Relaxed structures from a DFT study of CCC adsorbed on Si-terminated Mo3Si(110)

They can include metastable forms and reference structures, such as a clean host or a free molecule. Learned potentials proposed many of the starting structures, and made any amorphous part.

A slab (C3Mo48Si24), relaxed in rev-vdW-DF2 with the first 32 atoms held:
75
Lattice="11.9807 0 0 -3.9936 11.2955 0 0 0 20" pbc="T T F"
Si 5.99 0 6
Si 9.984 1.412 6
Si 1.997 2.824 6
Si 5.99 4.236 6
Si -1.997 5.648 6
Si 1.997 7.06 6
Si 5.99 8.472 6
Si -1.997 9.884 6
Mo 0.499 0.706 6.865
Mo 3.494 0.706 6.865
Mo -0.499 3.53 6.865
Mo 8.486 3.53 6.865
Mo 4.493 6.354 6.865
Mo 7.488 6.354 6.865
Mo 0.499 9.178 6.865
Mo 3.494 9.178 6.865
Mo 7.987 0.706 7.729
Mo 5.99 2.118 7.729
Mo 3.994 3.53 7.729
Mo 1.997 4.942 7.729
Mo 0 6.354 7.729
Mo -1.997 7.766 7.729
Mo 7.987 9.178 7.729
Mo 5.99 10.589 7.729
Mo 1.498 2.118 8.594
Mo 10.483 2.118 8.594
Mo 6.489 4.942 8.594
Mo 9.485 4.942 8.594
Mo 2.496 7.766 8.594
Mo 5.491 7.766 8.594
Mo -1.498 10.589 8.594
Mo 1.498 10.589 8.594
Si 11.973 0.001 9.418
Si 3.989 1.407 9.449
Si 7.992 2.838 9.44
Si -0.001 4.223 9.436
Si 4.004 5.65 9.424
Si 7.979 7.052 9.428
Si 0.016 8.488 9.445
Si 3.979 9.882 9.43
Mo 9.416 0.625 10.324
Mo 6.524 0.803 10.324
Mo 5.422 3.447 10.33
Mo 2.554 3.594 10.337
Mo 1.461 6.277 10.336
Mo -1.415 6.423 10.315
Mo -2.558 9.09 10.313
Mo 6.541 9.264 10.319
Mo 1.973 0.653 11.122
Mo -0.054 2.088 11.134
Mo 8.005 4.969 11.138
Mo 3.987 7.801 11.149
Mo 9.978 3.54 11.173
Mo 5.98 6.362 11.154
Mo 2.007 9.216 11.186
Mo 0.004 10.603 11.179
Mo 7.535 2.216 12.105
Mo 0.489 4.874 12.136
Mo 3.579 5.058 12.106
Mo 8.443 7.702 12.099
Mo -0.464 7.86 12.087
Mo 4.426 10.533 12.116
Mo 7.515 10.649 12.106
Mo 4.396 2.105 12.257
Si 1.895 2.689 12.623
Si 6.017 0.131 12.72
Si 9.911 1.347 12.7
Si 6.041 4.218 12.668
Si -1.933 5.724 12.699
Si 6.024 8.538 12.687
Si -2.059 9.822 12.692
Si 1.936 7.117 12.778
C 3.417 3.308 13.72
C 2.017 5.531 13.709
C 2.717 4.419 14.018

A slab (C3Mo48Si24), relaxed in rev-vdW-DF2 with the first 32 atoms held:
75
Lattice="11.9807 0 0 -3.9936 11.2955 0 0 0 20" pbc="T T F"
Si 5.99 0 6
Si 9.984 1.412 6
Si 1.997 2.824 6
Si 5.99 4.236 6
Si -1.997 5.648 6
Si 1.997 7.06 6
Si 5.99 8.472 6
Si -1.997 9.884 6
Mo 0.499 0.706 6.865
Mo 3.494 0.706 6.865
Mo -0.499 3.53 6.865
Mo 8.486 3.53 6.865
Mo 4.493 6.354 6.865
Mo 7.488 6.354 6.865
Mo 0.499 9.178 6.865
Mo 3.494 9.178 6.865
Mo 7.987 0.706 7.729
Mo 5.99 2.118 7.729
Mo 3.994 3.53 7.729
Mo 1.997 4.942 7.729
Mo 0 6.354 7.729
Mo -1.997 7.766 7.729
Mo 7.987 9.178 7.729
Mo 5.99 10.589 7.729
Mo 1.498 2.118 8.594
Mo 10.483 2.118 8.594
Mo 6.489 4.942 8.594
Mo 9.485 4.942 8.594
Mo 2.496 7.766 8.594
Mo 5.491 7.766 8.594
Mo -1.498 10.589 8.594
Mo 1.498 10.589 8.594
Si 0.003 0.012 9.424
Si 3.99 1.4 9.424
Si 7.984 2.833 9.434
Si -0.012 4.232 9.426
Si 0.012 8.476 9.426
Si 3.996 9.875 9.434
Si 4.027 5.664 9.479
Si 7.954 7.044 9.479
Mo 9.427 0.633 10.305
Mo 6.548 0.779 10.305
Mo 5.43 3.462 10.344
Mo 2.541 3.604 10.295
Mo 1.45 6.262 10.32
Mo -1.45 6.446 10.32
Mo -2.541 9.103 10.295
Mo 6.551 9.245 10.344
Mo 1.997 0.706 11.142
Mo 0.019 2.142 11.148
Mo 9.989 3.524 11.148
Mo 7.991 4.923 11.135
Mo 3.99 7.785 11.135
Mo 1.991 9.184 11.148
Mo -0.019 10.566 11.148
Mo 5.99 6.354 11.439
Mo 4.407 1.974 12.05
Mo 7.566 2.134 12.109
Mo 0.461 4.882 12.1
Mo 3.473 5.051 12.143
Mo 8.508 7.657 12.142
Mo -0.461 7.825 12.1
Mo 4.415 10.574 12.109
Mo 7.574 10.734 12.05
Si 6.014 0.041 12.68
Si 9.96 1.372 12.68
Si 2.052 2.892 12.688
Si -1.952 5.669 12.692
Si 1.951 7.039 12.692
Si -2.052 9.816 12.688
Si 5.955 3.867 12.809
Si 6.026 8.841 12.809
C 5.117 5.402 13.474
C 6.864 7.305 13.473
C 5.99 6.354 13.732

A slab (C3Mo48Si24), relaxed in rev-vdW-DF2 with the first 32 atoms held:
75
Lattice="11.9807 0 0 -3.9936 11.2955 0 0 0 20" pbc="T T F"
Si 5.99 0 6
Si 9.984 1.412 6
Si 1.997 2.824 6
Si 5.99 4.236 6
Si -1.997 5.648 6
Si 1.997 7.06 6
Si 5.99 8.472 6
Si -1.997 9.884 6
Mo 0.499 0.706 6.865
Mo 3.494 0.706 6.865
Mo -0.499 3.53 6.865
Mo 8.486 3.53 6.865
Mo 4.493 6.354 6.865
Mo 7.488 6.354 6.865
Mo 0.499 9.178 6.865
Mo 3.494 9.178 6.865
Mo 7.987 0.706 7.729
Mo 5.99 2.118 7.729
Mo 3.994 3.53 7.729
Mo 1.997 4.942 7.729
Mo 0 6.354 7.729
Mo -1.997 7.766 7.729
Mo 7.987 9.178 7.729
Mo 5.99 10.589 7.729
Mo 1.498 2.118 8.594
Mo 10.483 2.118 8.594
Mo 6.489 4.942 8.594
Mo 9.485 4.942 8.594
Mo 2.496 7.766 8.594
Mo 5.491 7.766 8.594
Mo -1.498 10.589 8.594
Mo 1.498 10.589 8.594
Si 3.998 1.409 9.449
Si 7.995 2.836 9.379
Si 0.001 4.225 9.434
Si 7.977 7.057 9.434
Si 0.001 8.473 9.406
Si 3.99 9.886 9.449
Si 0.01 0.024 9.451
Si 4.013 5.666 9.451
Mo 9.421 0.634 10.348
Mo 6.537 0.773 10.322
Mo 5.445 3.446 10.349
Mo 2.578 3.594 10.321
Mo 1.446 6.259 10.319
Mo -1.43 6.449 10.313
Mo -2.568 9.098 10.319
Mo 6.523 9.277 10.321
Mo 10.011 3.545 11.13
Mo 7.993 4.974 11.129
Mo 1.981 9.131 11.111
Mo -0.039 10.559 11.111
Mo 2.01 0.718 11.188
Mo 0.033 2.154 11.182
Mo 6.013 6.396 11.182
Mo 4 7.782 11.188
Mo 7.626 2.313 11.964
Mo 0.471 4.873 12.109
Mo 3.554 5.023 12.102
Mo 8.431 7.716 12.109
Mo -0.459 7.823 12.111
Mo 7.545 10.674 12.102
Mo 4.551 2.003 12.222
Mo 4.364 10.606 12.224
Si 1.894 11.151 12.645
Si 2.122 2.898 12.713
Si -1.95 5.714 12.677
Si 1.95 6.997 12.691
Si 6.018 8.614 12.713
Si -2.04 9.819 12.691
Si 10.023 1.374 12.778
Si 5.942 4.262 12.778
C 8.381 1.123 13.716
C 6.261 2.64 13.72
C 7.331 1.895 14.046
